Relaxed structures: Pnma Sb2Se3(100) on Pm-3m BaSnO3(110)

1 cell of Sb2Se3(100) on 2 of BaSnO3(110), with [010] along [001]; the film is strained by +3.3% and +0.2% in the plane and −1.1% along its normal. The learned potential PET-MAD placed the film on the substrate, for up to three pairs of terminations. DFT then relaxed up to 6 Å on each side of the interface, with the rest of the substrate held and the rest of the film rigid, and the same atoms of each slab alone.

The interface (14 Ba, 42 O, 16 Sb, 24 Se and 14 Sn atoms), relaxed in r2SCAN+rVV10:
110
Lattice="4.1233 0 0 0 11.6624 0 0 0 57.6" pbc="T T F"
O 2.063 4.471 6.794
O 2.063 10.302 6.794
Ba 0.001 5.684 7.802
Ba 0.001 11.515 7.802
O 0.001 2.621 7.946
O 0.001 8.452 7.946
Sn 2.063 2.974 8.043
Sn 2.063 8.805 8.043
O 2.062 1.304 9.241
O 2.062 7.136 9.241
O 2.058 4.23 9.614
O 2.058 10.061 9.614
O 4.123 0.017 10.873
Ba 4.121 2.889 10.924
Sn 2.061 5.826 10.877
O 4.123 5.848 10.873
Ba 4.121 8.72 10.924
Sn 2.061 11.657 10.877
O 2.062 1.458 12.346
O 2.062 4.373 12.346
O 2.062 7.289 12.346
O 2.062 10.205 12.346
Ba 0 0 13.804
O 0 2.916 13.804
Sn 2.062 2.916 13.804
Ba 0 5.831 13.804
O 0 8.747 13.804
Sn 2.062 8.747 13.804
O 2.062 1.458 15.262
O 2.062 4.373 15.262
O 2.062 7.289 15.262
O 2.062 10.205 15.262
O 0 0 16.719
Sn 2.062 0 16.719
Ba 0 2.916 16.719
O 0 5.831 16.719
Sn 2.062 5.831 16.719
Ba 0 8.747 16.719
O 2.062 1.458 18.177
O 2.062 4.373 18.177
O 2.062 7.289 18.177
O 2.062 10.205 18.177
Ba 0 0 19.635
O 0 2.916 19.635
Sn 2.062 2.916 19.635
Ba 0 5.831 19.635
O 0 8.747 19.635
Sn 2.062 8.747 19.635
O 2.062 1.458 21.093
O 2.062 4.373 21.093
O 2.062 7.289 21.093
O 2.062 10.205 21.093
O 0.002 0.017 22.54
Sn 2.058 5.821 22.541
Ba 0.001 8.76 22.505
Sn 2.064 0.01 22.568
Ba 0.004 2.877 22.56
O 4.121 5.85 22.558
O 2.057 10.094 23.834
O 2.072 4.326 23.938
O 2.064 1.364 24.134
O 2.048 7.172 24.141
O 0.007 2.904 25.374
Ba 4.072 5.764 25.415
O 0.004 8.488 25.423
Sn 2.066 8.812 25.366
Sn 2.078 2.94 25.465
Ba 0.036 11.577 25.734
O 2.094 10.22 26.68
O 1.934 4.555 26.762
Se 2.17 1.632 27.867
Sb 0.784 3.736 28.409
Se 0.098 10.196 28.859
Se 2.325 5.48 29.861
Sb 2.166 11.12 30.274
Sb 0.372 7.439 30.921
Se 0.341 2.494 30.972
Se 2.258 9.014 32.001
Sb 2.603 4.032 32.106
Se 0.252 6.036 33.038
Se 2.176 0.323 33.938
Sb 0.114 10.223 34.702
Se 0.118 3.264 34.932
Se 2.181 8.3 35.767
Sb 2.18 1.928 36.069
Sb 0.117 5.959 36.767
Se 0.117 11.277 37.07
Se 2.18 4.652 37.92
Sb 2.182 9.342 38.144
Se 0.118 7.58 38.897
Se 2.18 1.749 39.866
Sb 0.115 3.509 40.636
Se 0.117 10.469 40.858
Se 2.175 5.434 41.696
Sb 2.178 0.14 41.994
Sb 0.116 7.77 42.703
Se 0.117 2.454 43.007
Se 2.177 9.085 43.846
Sb 2.173 4.388 44.067
Se 0.116 6.153 44.831
Se 2.176 0.323 45.798
Sb 0.102 10.197 46.595
Se 0.115 3.265 46.849
Se 2.187 8.308 47.62
Sb 2.175 1.857 47.945
Sb 0.118 5.734 48.758
Se 0.12 11.316 48.92
Se 2.179 4.548 49.992
Sb 2.179 9.238 50.007
Se 0.119 7.558 50.819

The strained slab of Pnma Sb2Se3(100) alone (16 Sb and 24 Se atoms), relaxed in r2SCAN+rVV10:
40
Lattice="4.1233 0 0 0 11.6624 0 0 0 35.84" pbc="T T F"
Se 2.25 1.713 6.534
Sb 0.186 3.393 7.337
Se 0.188 10.393 7.349
Se 2.249 5.446 8.412
Sb 2.249 11.566 8.599
Sb 0.186 7.673 9.366
Se 0.187 2.474 9.729
Se 2.249 9.087 10.446
Sb 2.238 4.362 10.755
Se 0.186 6.178 11.534
Se 2.249 0.296 12.454
Sb 0.187 10.196 13.218
Se 0.191 3.237 13.448
Se 2.253 8.272 14.282
Sb 2.253 1.901 14.584
Sb 0.19 5.931 15.283
Se 0.189 11.25 15.586
Se 2.253 4.625 16.436
Sb 2.255 9.315 16.659
Se 0.191 7.553 17.413
Se 2.253 1.722 18.382
Sb 0.188 3.482 19.151
Se 0.19 10.442 19.374
Se 2.247 5.407 20.211
Sb 2.251 0.113 20.509
Sb 0.189 7.742 21.219
Se 0.189 2.427 21.523
Se 2.249 9.058 22.362
Sb 2.245 4.361 22.583
Se 0.188 6.125 23.346
Se 2.249 0.296 24.313
Sb 0.174 10.17 25.11
Se 0.188 3.238 25.365
Se 2.259 8.28 26.135
Sb 2.248 1.83 26.461
Sb 0.19 5.706 27.273
Se 0.192 11.289 27.436
Se 2.252 4.521 28.508
Sb 2.252 9.21 28.522
Se 0.192 7.53 29.335
